Relaxed point defects in BaCdAl4O8 (P-31m)

Each is one defect in a periodic cell, named by the atoms that it adds and removes. Nearby atoms may have rearranged, and its site needn't be the most stable one. Unless it was free, the lattice is the bulk crystal's, which may come from another functional.

Al in place of one O atom (Al33Ba8Cd8O63, charge +2, atomic moments summing to 0.6 μB), loosely relaxed in r2SCAN:
112
Lattice="-5.2252 -9.0504 0 -10.4505 0 0 0 0 -14.7909" pbc="T T T"
O -13.136 -7.606 -14.768
O -7.914 -1.445 -14.768
Al -7.924 -7.48 -13.176
Al -2.696 -1.565 -13.175
Al -10.496 -6.031 -13.08
Al -5.223 -5.998 -13.101
Al -10.448 -3.048 -13.1
Al -5.267 -3.015 -13.08
Al -13.041 -7.571 -13.035
Al -7.815 -1.476 -13.036
O -6.247 -7.357 -12.721
O -1.019 -1.686 -12.721
O -8.809 -6.089 -12.594
O -11.247 -4.529 -12.567
O -6.019 -4.516 -12.568
O -3.579 -2.957 -12.595
O -8.495 -9.048 -12.544
O -11.355 -7.477 -12.53
O -14.015 -6.197 -12.514
O -8.79 -2.85 -12.512
O -6.129 -1.571 -12.534
Cd -6.15 -9.044 -11.338
Cd -7.816 -4.552 -11.13
Cd -13.041 -4.5 -11.13
Cd -5.114 0 -11.13
Al -8.936 -0.004 -10.74
O -7.274 -0.004 -9.819
O -14.587 -7.518 -9.692
O -6.85 -6.2 -9.681
O -4.388 -4.581 -9.665
O -9.613 -4.475 -9.665
O -12.076 -2.858 -9.679
O -9.363 -1.538 -9.694
O -9.544 -7.437 -9.622
O -12.082 -6.062 -9.624
O -6.857 -2.994 -9.624
O -4.319 -1.619 -9.625
O -1.965 -0.003 -9.483
Al -5.159 -6.095 -9.193
Al -10.384 -2.961 -9.193
Al -7.869 -7.499 -9.068
Al -10.395 -5.965 -9.134
Al -5.169 -3.091 -9.136
Al -2.644 -1.557 -9.069
Al -12.929 -7.456 -9.047
Al -7.705 -1.6 -9.047
O -12.904 -7.586 -7.357
O -5.125 -6.153 -7.443
O -10.379 -5.964 -7.386
Ba -13.01 -4.502 -7.35
O -5.152 -3.092 -7.388
O -10.346 -2.903 -7.443
O -7.683 -1.472 -7.357
O -7.842 -7.487 -7.335
Ba -7.784 -4.553 -7.35
O -2.619 -1.57 -7.336
Ba -10.449 -0.003 -7.349
Ba -5.116 -0.004 -7.298
Al -5.172 -6.065 -5.676
Al -10.397 -2.99 -5.676
Al -12.994 -7.547 -5.603
Al -7.805 -7.53 -5.58
Al -10.402 -6.002 -5.627
Al -5.176 -3.053 -5.628
Al -7.77 -1.509 -5.603
Al -2.58 -1.525 -5.581
O -6.098 -7.472 -5.157
O -13.935 -6.126 -5.175
O -5.962 -4.568 -5.189
O -11.187 -4.487 -5.189
O -8.71 -2.929 -5.172
O -11.323 -1.583 -5.158
O -11.308 -7.43 -5.125
O -8.722 -6.106 -5.11
O -3.497 -2.948 -5.11
O -6.083 -1.625 -5.127
O -8.549 -0.002 -5.133
O -3.345 -0.002 -5.128
Cd -13.049 -4.541 -3.705
Cd -7.824 -4.511 -3.704
Cd -10.423 -0.001 -3.707
Cd -5.241 -0.001 -3.698
O -7.093 -9.049 -2.316
O -4.33 -7.456 -2.261
O -9.569 -7.449 -2.319
O -6.929 -6.12 -2.289
O -9.708 -4.545 -2.295
O -4.483 -4.503 -2.297
O -1.704 -2.928 -2.288
O -9.556 -1.592 -2.261
O -4.343 -1.599 -2.319
O -12.191 -6.13 -2.243
O -6.965 -2.918 -2.243
O -7.094 0.001 -2.238
Al -7.877 -7.538 -1.85
Al -2.651 -1.509 -1.85
Al -10.485 -6.042 -1.79
Al -5.239 -6.014 -1.804
Al -10.464 -3.033 -1.802
Al -5.26 -3.006 -1.792
Al -13.102 -7.552 -1.744
Al -7.878 -1.496 -1.744
Ba -10.47 -9.048 -0.094
Ba -5.321 -9.046 -0.09
O -7.936 -7.542 -0.103
O -5.196 -5.967 -0.052
Ba -7.853 -4.523 -0.062
Ba -2.629 -4.524 -0.062
O -10.42 -3.08 -0.051
O -2.711 -1.504 -0.103
O -10.528 -6.077 -0.034
O -5.297 -2.969 -0.035

Al in place of one O atom (Al33Ba8Cd8O63, charge +4, atomic moments summing to 0.5 μB), loosely relaxed in r2SCAN:
112
Lattice="-5.2252 -9.0504 0 -10.4505 0 0 0 0 -14.7909" pbc="T T T"
Ba -10.437 -8.99 -14.766
O -13.364 -7.308 -14.788
O -10.441 -6.076 -14.77
O -7.771 -1.43 -14.768
Ba -12.967 -4.415 -14.686
Ba -7.906 -4.344 -14.683
O -10.446 -2.973 -14.738
Ba -10.396 -0.099 -14.698
Al -5.192 -2.955 -13.087
Al -13.139 -7.425 -13.011
Al -7.624 -7.349 -13.008
Al -10.421 -6.034 -13.021
Al -10.425 -2.958 -12.977
Al -7.79 -1.404 -13
Al -2.616 -1.39 -13.036
O -8.49 -8.853 -12.636
O -11.417 -7.416 -12.572
O -8.712 -6.03 -12.591
O -3.512 -2.836 -12.567
O -6.073 -1.498 -12.601
O -13.842 -8.969 -12.542
O -11.137 -4.495 -12.522
O -6.062 -4.382 -12.546
O -8.74 -2.81 -12.512
O -0.93 -1.549 -12.529
O -3.481 -5.955 -12.419
O -6.034 -7.2 -12.243
Al -5.135 -5.71 -11.931
Cd -10.448 -9.028 -11.087
Cd -12.868 -4.47 -11.077
Cd -7.971 -4.476 -11.075
Cd -10.475 -0.047 -11.064
O -4.762 -4.755 -10.132
O -14.784 -7.538 -9.65
O -4.354 -1.751 -9.677
O -7.031 -6.182 -9.618
O -12.189 -6.145 -9.553
O -9.75 -4.594 -9.617
O -6.997 -2.984 -9.638
O -1.731 -2.978 -9.589
O -9.557 -1.643 -9.627
O -1.892 -0.068 -9.588
O -7.084 -0.011 -9.575
O -9.57 -7.559 -9.543
Al -5.299 -3.174 -9.255
Al -5.335 -6.176 -9.221
Al -13.11 -7.571 -9.067
Al -7.872 -7.619 -9.059
Al -10.485 -6.115 -9.096
Al -10.475 -3.062 -9.147
Al -2.692 -1.565 -9.129
Al -7.859 -1.533 -9.139
O -5.123 -5.994 -7.545
O -5.222 -3.281 -7.458
Ba -7.943 -4.552 -7.436
Ba -12.992 -4.546 -7.39
O -10.477 -3.057 -7.393
O -7.852 -1.538 -7.38
O -2.721 -1.54 -7.373
Ba -10.467 -0.161 -7.429
Ba -5.279 -0.092 -7.383
O -13.184 -7.512 -7.288
O -7.665 -7.53 -7.288
O -10.429 -6.123 -7.343
Al -5.232 -6.118 -5.912
Al -5.192 -3.134 -5.682
Al -10.459 -6.104 -5.596
Al -10.47 -3.064 -5.65
Al -7.83 -1.568 -5.633
Al -2.656 -1.538 -5.628
Al -13.117 -7.61 -5.539
Al -7.833 -7.542 -5.541
O -11.231 -4.574 -5.152
O -8.785 -2.971 -5.153
O -6.132 -1.734 -5.179
O -0.955 -1.652 -5.157
O -11.426 -7.485 -5.066
O -8.772 -6.133 -5.061
O -3.518 -3.01 -5.143
O -8.626 -0.088 -5.071
O -3.358 -0.013 -5.078
O -5.814 -4.711 -4.965
O -6.123 -7.295 -4.918
O -3.75 -6.267 -4.895
Cd -12.885 -4.403 -3.651
Cd -7.995 -4.429 -3.662
Cd -10.461 -0.215 -3.689
Cd -5.227 -0.017 -3.671
Al -5.191 -6.007 -3.557
O -6.687 -6.104 -2.391
O -7.01 -9.017 -2.254
O -4.398 -7.209 -2.294
O -4.594 -4.665 -2.342
O -6.928 -2.882 -2.269
O -4.295 -1.627 -2.285
O -12.34 -8.933 -2.202
O -9.402 -7.412 -2.156
O -12.117 -6.058 -2.241
O -9.688 -4.496 -2.19
O -1.676 -2.87 -2.195
O -9.505 -1.576 -2.183
Al -7.697 -7.48 -1.76
Al -5.236 -3.038 -1.809
Al -2.621 -1.443 -1.751
Al -13.114 -7.416 -1.743
Al -10.42 -6.03 -1.719
Al -10.442 -2.986 -1.695
Al -7.804 -1.439 -1.73
Al -5.283 -6.017 -1.148
O -5.172 -3.161 -0.06
O -7.27 -7.211 -0.029
O -2.646 -1.364 -0.007

Al in place of one O atom (Al33Ba8Cd8O63, charge -2, atomic moments summing to 0.5 μB), loosely relaxed in r2SCAN:
112
Lattice="-5.2252 -9.0504 0 -10.4505 0 0 0 0 -14.7909" pbc="T T T"
Ba -15.503 -9.049 -14.685
Al -10.312 -5.917 -13.16
Al -5.088 -3.132 -13.159
Al -7.827 -7.527 -13.114
Al -5.146 -6.032 -13.121
Al -10.374 -3.019 -13.126
Al -2.605 -1.52 -13.116
Al -12.918 -7.387 -13.039
Al -7.696 -1.663 -13.04
O -11.157 -7.348 -12.773
O -3.421 -5.864 -12.763
O -8.65 -3.183 -12.766
O -5.936 -1.702 -12.767
O -6.165 -7.368 -12.67
O -11.393 -1.681 -12.676
O -8.534 -9.048 -12.574
O -8.665 -6.074 -12.606
O -5.935 -4.553 -12.593
O -11.161 -4.497 -12.595
O -3.442 -2.972 -12.605
Al -13.57 -9.049 -11.436
Cd -5.335 0.001 -11.229
Cd -13.049 -4.528 -11.128
Cd -7.822 -4.519 -11.129
Cd -0.318 -0.005 -11.094
O -9.606 -7.477 -9.608
O -12.207 -6.078 -9.556
O -7.014 -6.086 -9.602
O -9.743 -4.572 -9.608
O -4.518 -4.481 -9.609
O -6.982 -2.974 -9.553
O -1.789 -2.968 -9.601
O -4.381 -1.577 -9.608
O -7.426 -0.004 -9.624
O -1.986 -0.003 -9.607
O -4.413 -7.32 -9.316
O -9.641 -1.731 -9.315
Al -13.176 -7.46 -9.056
Al -7.919 -7.527 -9.129
Al -10.508 -6.064 -9.109
Al -5.282 -2.989 -9.108
Al -7.953 -1.595 -9.052
Al -2.695 -1.528 -9.128
Al -5.347 -5.926 -9.049
Al -10.572 -3.127 -9.047
O -7.859 -7.542 -7.378
O -10.471 -6.093 -7.353
Ba -7.925 -4.525 -7.362
Ba -2.699 -4.529 -7.363
O -5.242 -2.961 -7.352
O -2.637 -1.515 -7.377
Ba -5.279 -0.001 -7.392
Ba -0.044 0 -7.407
O -13.019 -7.541 -7.317
O -5.39 -5.857 -7.301
O -10.611 -3.197 -7.3
O -7.797 -1.516 -7.313
Al -13.089 -7.545 -5.581
Al -7.86 -7.543 -5.633
Al -10.48 -6.061 -5.608
Al -5.284 -5.999 -5.578
Al -10.509 -3.053 -5.576
Al -5.254 -2.991 -5.608
Al -7.864 -1.509 -5.578
Al -2.635 -1.51 -5.632
O -3.405 -0.001 -5.153
O -11.401 -7.464 -5.084
O -6.179 -7.443 -5.12
O -8.782 -6.129 -5.136
O -3.583 -6.126 -5.135
O -11.244 -4.571 -5.068
O -6.018 -4.481 -5.068
O -8.808 -2.927 -5.131
O -3.557 -2.924 -5.133
O -6.175 -1.588 -5.085
O -0.954 -1.609 -5.122
O -8.638 -0.001 -5.108
Cd -13.058 -4.527 -3.7
Cd -7.833 -4.526 -3.7
Cd -5.209 0 -3.688
Cd -0.003 0 -3.684
O -4.432 -4.569 -2.362
O -9.658 -4.482 -2.365
O -14.684 -7.467 -2.312
O -9.489 -7.424 -2.335
O -6.869 -6.157 -2.326
O -12.087 -6.123 -2.309
O -12.095 -2.894 -2.326
O -6.863 -2.928 -2.309
O -9.459 -1.584 -2.316
O -4.264 -1.628 -2.338
O -7.024 -0.001 -2.27
O -1.833 0 -2.313
Al -7.811 -7.551 -1.8
Al -13.006 -7.534 -1.782
Al -5.18 -6.071 -1.819
Al -10.393 -5.996 -1.843
Al -5.168 -3.054 -1.843
Al -10.406 -2.979 -1.822
Al -7.782 -1.518 -1.782
Al -2.587 -1.499 -1.802
O -7.885 -7.544 -0.068
O -5.202 -6.078 -0.088
O -10.327 -5.879 -0.116
Ba -7.727 -4.56 -0.073
Ba -12.954 -4.49 -0.074
O -5.105 -3.169 -0.116
O -10.429 -2.972 -0.091
O -2.668 -1.505 -0.07
O -12.983 -7.493 -0.044
O -7.765 -1.558 -0.044
Ba -5.226 0 -0.008

Al in place of one Ba atom (Al33Ba7Cd8O64, charge +1), loosely relaxed in r2SCAN:
112
Lattice="-5.2252 -9.0504 0 -10.4505 0 0 0 0 -14.7909" pbc="T T T"
O -10.282 -6.025 -14.76
O -5.315 -3.16 -14.759
O -7.326 -7.991 -14.555
O -5.093 -6.704 -14.556
Al -5.581 -8.438 -13.827
Al -13.106 -7.408 -13.196
Al -10.503 -2.825 -13.221
Al -7.977 -1.365 -13.223
Al -2.709 -1.405 -13.192
O -14.232 -8.86 -13.021
Al -10.479 -5.946 -13.024
Al -5.286 -2.95 -13.024
O -0.889 -1.158 -13.016
Al -7.896 -7.534 -12.883
Al -5.203 -5.98 -12.886
O -11.219 -4.353 -12.62
O -8.881 -2.716 -12.58
O -6.296 -1.512 -12.619
O -8.719 -9.02 -12.522
O -11.462 -7.354 -12.532
O -8.763 -6.075 -12.534
O -3.504 -6.009 -12.526
O -6.036 -4.5 -12.535
O -3.577 -2.803 -12.527
O -6.15 -7.448 -12.356
Cd -10.52 -9.028 -11.089
Cd -2.6 -4.456 -11.088
Cd -7.894 -4.43 -11.085
Cd -10.442 -0.018 -10.903
O -12.362 -9.027 -9.725
O -7.099 -9.032 -9.656
O -9.533 -7.443 -9.654
O -4.306 -7.42 -9.658
O -9.696 -4.517 -9.673
O -4.467 -4.517 -9.655
O -6.918 -2.913 -9.673
O -1.679 -2.859 -9.724
O -9.526 -1.604 -9.676
O -12.14 -6.085 -9.639
O -6.926 -6.109 -9.649
O -4.338 -1.579 -9.637
Al -13.063 -7.508 -9.156
Al -10.464 -3.015 -9.166
Al -7.835 -1.496 -9.166
Al -2.644 -1.492 -9.154
Al -7.85 -7.52 -9.123
Al -10.45 -6.025 -9.139
Al -5.241 -6.013 -9.125
Al -5.235 -3.014 -9.139
O -13.037 -7.536 -7.41
O -7.828 -7.549 -7.376
O -10.413 -6.031 -7.39
O -5.228 -6.048 -7.377
Ba -13.064 -4.53 -7.378
Ba -7.838 -4.527 -7.374
O -5.247 -3.053 -7.39
O -10.47 -3.012 -7.426
O -7.832 -1.49 -7.427
O -2.632 -1.528 -7.408
Ba -5.222 -0.002 -7.376
Ba 0 -0.001 -7.337
Al -13.042 -7.56 -5.65
Al -10.444 -3.028 -5.666
Al -7.832 -1.52 -5.667
Al -7.829 -7.56 -5.616
Al -5.215 -6.052 -5.618
Al -10.438 -6.044 -5.631
Al -5.222 -3.035 -5.631
Al -2.608 -1.536 -5.648
O -11.349 -7.479 -5.155
O -13.963 -6.135 -5.158
O -11.213 -4.533 -5.167
O -8.739 -2.964 -5.219
O -3.524 -2.963 -5.154
O -11.363 -1.605 -5.178
O -6.144 -1.608 -5.168
O -8.604 -0.013 -5.179
O -3.38 -0.025 -5.155
O -6.141 -7.466 -5.118
O -8.752 -6.147 -5.104
O -5.976 -4.545 -5.104
Cd -13.056 -4.6 -3.7
Cd -7.818 -4.558 -3.692
Cd -10.432 -0.031 -3.651
Cd -5.164 -0.044 -3.701
O -9.459 -1.714 -2.474
O -14.658 -7.506 -2.303
O -12 -6.171 -2.329
O -9.625 -4.572 -2.279
O -12.142 -3 -2.32
O -6.9 -3 -2.281
O -4.33 -1.74 -2.326
O -1.841 -0.109 -2.297
O -7.004 -0.034 -2.321
O -9.389 -7.557 -2.019
O -4.435 -4.696 -2.02
O -6.866 -6.206 -1.917
Al -10.431 -3.03 -1.887
Al -7.832 -1.531 -1.888
Al -12.979 -7.562 -1.835
Al -2.635 -1.591 -1.832
Al -10.342 -6.086 -1.731
Al -5.232 -3.135 -1.729
Al -7.686 -7.714 -1.566
Al -5.15 -6.25 -1.567
O -12.814 -7.402 -0.101
Ba -12.968 -4.467 -0.066
O -10.461 -3.062 -0.135
O -2.856 -1.656 -0.097
O -7.787 -1.521 -0.135
Ba -5.322 -0.054 -0.062
Ba -7.918 -4.383 -0.029

One Ba vacancy (Al72Ba17Cd18O144, charge -2), relaxed in r2SCAN:
251
Lattice="0 0 14.7909 15.6757 0 0 7.8379 13.5756 0" pbc="T T T"
Ba 5.19 -0.001 0.004
O 7.838 1.504 0
O 2.729 1.572 0
O 12.943 1.576 0.001
O 5.274 3.044 0
O 10.401 3.044 0
O 15.673 3.146 0.001
Ba 7.838 4.525 0
Ba 13.081 4.493 0.004
O 5.222 6.034 0
O 10.453 6.035 0
O 15.676 6.088 0
O 7.837 7.487 0
O 13.06 7.539 0
O 18.292 7.54 0
Ba 15.676 9.05 0
Ba 5.243 9.081 0.004
O 7.841 10.428 0
O 13.112 10.53 0
O 18.24 10.53 0
O 10.57 11.998 0
O 20.784 12.002 0.001
O 15.676 12.07 0
Al 2.596 1.493 1.732
Al 13.083 1.501 1.732
Al 15.671 2.993 1.732
Al 7.834 10.581 1.732
Al 10.435 12.081 1.731
Al 20.921 12.074 1.732
Al 7.835 1.505 1.75
Al 5.226 3.018 1.751
Al 10.448 3.017 1.751
Al 5.224 6.037 1.75
Al 10.454 6.033 1.75
Al 15.677 6.034 1.751
Al 7.839 7.54 1.751
Al 13.062 7.538 1.75
Al 18.292 7.542 1.751
Al 13.065 10.556 1.751
Al 18.286 10.558 1.751
Al 15.673 12.07 1.75
O 12.297 0 2.241
O 1.689 2.924 2.24
O 9.527 10.65 2.241
O 1.928 -0.001 2.335
O 7.067 -0.001 2.253
O 4.303 1.609 2.255
O 9.524 1.598 2.253
O 14.711 1.668 2.335
O 6.919 2.926 2.257
O 12.13 2.921 2.256
O 4.459 4.528 2.253
O 9.682 4.528 2.257
O 14.918 4.53 2.255
O 6.913 6.121 2.257
O 12.142 6.12 2.253
O 17.368 6.126 2.253
O 9.53 7.449 2.253
O 4.305 7.455 2.253
O 14.751 7.454 2.257
O 7.08 9.045 2.254
O 12.298 9.046 2.253
O 17.52 9.047 2.257
O 14.757 10.648 2.257
O 19.968 10.653 2.255
O 6.874 11.906 2.335
O 12.142 11.965 2.255
O 17.362 11.977 2.253
Cd 0 -0.001 3.573
Cd 5.195 -0.001 3.678
Cd 10.472 -0.001 3.682
Cd 2.602 4.506 3.682
Cd 7.838 4.525 3.692
Cd 13.078 4.498 3.678
Cd 15.676 9.05 3.692
Cd 5.241 9.076 3.678
Cd 10.44 9.068 3.682
O 8.614 -0.001 5.148
O 13.839 -0.001 5.149
O 0.919 1.59 5.149
O 6.148 1.594 5.149
O 11.221 4.527 5.149
O 3.531 6.115 5.148
O 13.983 6.121 5.149
O 6.145 7.453 5.149
O 11.369 7.459 5.148
O 19.059 9.048 5.15
O 8.757 11.984 5.148
O 13.986 11.98 5.149
O 3.399 -0.001 5.173
O 11.374 1.595 5.152
O 3.533 2.927 5.152
O 8.76 2.929 5.151
O 13.977 2.943 5.172
O 5.995 4.524 5.151
O 16.445 4.523 5.152
O 8.759 6.121 5.151
O 16.596 7.453 5.151
O 8.607 9.051 5.152
O 13.833 9.05 5.151
O 6.139 10.632 5.173
O 11.371 10.647 5.152
O 16.598 10.645 5.151
O 19.211 11.979 5.152
Al 2.606 1.504 5.639
Al 7.839 1.505 5.641
Al 13.07 1.504 5.639
Al 5.224 3.013 5.641
Al 10.454 3.017 5.641
Al 15.676 3.009 5.639
Al 5.222 6.033 5.641
Al 10.452 6.036 5.641
Al 15.674 6.031 5.641
Al 7.836 7.544 5.641
Al 13.06 7.541 5.641
Al 18.29 7.539 5.641
Al 7.838 10.565 5.639
Al 13.062 10.561 5.641
Al 18.292 10.557 5.641
Al 10.444 12.07 5.639
Al 15.677 12.069 5.641
Al 20.907 12.07 5.639
Ba 0 -0.001 7.396
Ba 5.214 -0.001 7.396
Ba 10.461 -0.001 7.395
O 2.616 1.51 7.396
O 7.838 1.507 7.396
O 13.06 1.51 7.396
O 5.228 3.018 7.396
O 10.447 3.018 7.396
O 15.676 3.02 7.396
Ba 2.607 4.515 7.395
Ba 7.838 4.524 7.396
Ba 13.068 4.515 7.396
O 5.225 6.034 7.396
O 10.452 6.034 7.396
O 15.676 6.037 7.396
O 7.838 7.538 7.396
O 13.062 7.541 7.396
O 18.289 7.541 7.396
Ba 15.676 9.05 7.396
Ba 5.231 9.059 7.396
Ba 10.445 9.059 7.395
O 7.838 10.555 7.396
O 13.066 10.556 7.395
O 18.285 10.556 7.396
O 10.454 12.065 7.396
O 15.675 12.068 7.396
O 20.898 12.064 7.396
Al 5.222 3.017 9.15
Al 10.451 3.013 9.15
Al 15.678 6.031 9.15
Al 7.84 7.544 9.15
Al 13.06 10.557 9.15
Al 2.606 1.504 9.152
Al 7.837 1.505 9.15
Al 13.069 1.504 9.152
Al 15.676 3.009 9.152
Al 5.223 6.036 9.15
Al 10.453 6.033 9.15
Al 13.061 7.539 9.15
Al 18.291 7.541 9.15
Al 7.838 10.566 9.152
Al 18.289 10.561 9.15
Al 10.444 12.07 9.152
Al 15.674 12.069 9.15
Al 20.907 12.07 9.152
O 1.837 -0.001 9.642
O 7.062 0 9.643
O 12.277 -0.001 9.619
O 4.302 1.595 9.639
O 9.528 1.594 9.642
O 14.757 1.59 9.643
O 1.699 2.943 9.619
O 6.916 2.929 9.64
O 12.143 2.927 9.639
O 4.455 4.527 9.642
O 9.681 4.524 9.64
O 14.906 4.523 9.639
O 6.917 6.121 9.64
O 12.145 6.115 9.643
O 17.369 6.121 9.642
O 4.307 7.46 9.643
O 9.531 7.453 9.642
O 14.755 7.453 9.64
O 12.293 9.048 9.642
O 7.069 9.052 9.639
O 17.519 9.051 9.64
O 9.537 10.632 9.619
O 14.753 10.645 9.64
O 19.981 10.647 9.639
O 6.919 11.984 9.643
O 12.14 11.979 9.639
O 17.365 11.981 9.642
Cd 5.204 -0.001 11.109
Cd 10.481 -0.001 11.113
Cd 2.597 4.498 11.113
Cd 7.838 4.525 11.099
Cd 13.074 4.506 11.109
Cd 15.676 9.05 11.099
Cd 5.236 9.068 11.11
Cd 10.435 9.076 11.113
Cd 0 -0.001 11.218
O 8.609 -0.001 12.538
O 13.748 0 12.457
O 6.152 1.597 12.539
O 11.372 1.609 12.536
O 0.964 1.668 12.457
O 3.545 2.921 12.537
O 8.757 2.926 12.534
O 5.994 4.528 12.534
O 11.216 4.528 12.538
O 16.433 4.529 12.537
O 3.533 6.119 12.538
O 8.762 6.12 12.534
O 13.984 6.125 12.538
O 6.145 7.448 12.539
O 11.372 7.455 12.538
O 16.6 7.454 12.534
O 8.595 9.044 12.536
O 13.832 9.046 12.534
O 19.054 9.046 12.539
O 16.595 10.648 12.534
O 11.384 10.653 12.536
O 8.803 11.906 12.456
O 13.99 11.977 12.538
O 19.211 11.965 12.536
O 3.379 -0.001 12.55
O 13.986 2.924 12.551
O 6.149 10.65 12.552
Al 7.84 1.505 13.041
Al 5.227 3.016 13.04
Al 10.449 3.018 13.04
Al 5.221 6.032 13.041
Al 10.452 6.037 13.041
Al 15.675 6.034 13.04
Al 7.837 7.54 13.04
Al 13.059 7.541 13.041
Al 18.29 7.537 13.041
Al 13.066 10.558 13.04
Al 18.287 10.556 13.04
Al 15.678 12.07 13.041
Al 2.592 1.5 13.06
Al 13.079 1.493 13.06
Al 15.679 2.993 13.06
Al 7.843 10.581 13.06
Al 10.431 12.073 13.059
Al 20.917 12.081 13.06
Ba 10.486 -0.001 14.787
Ba 2.594 4.493 14.787
Ba 10.433 9.081 14.787
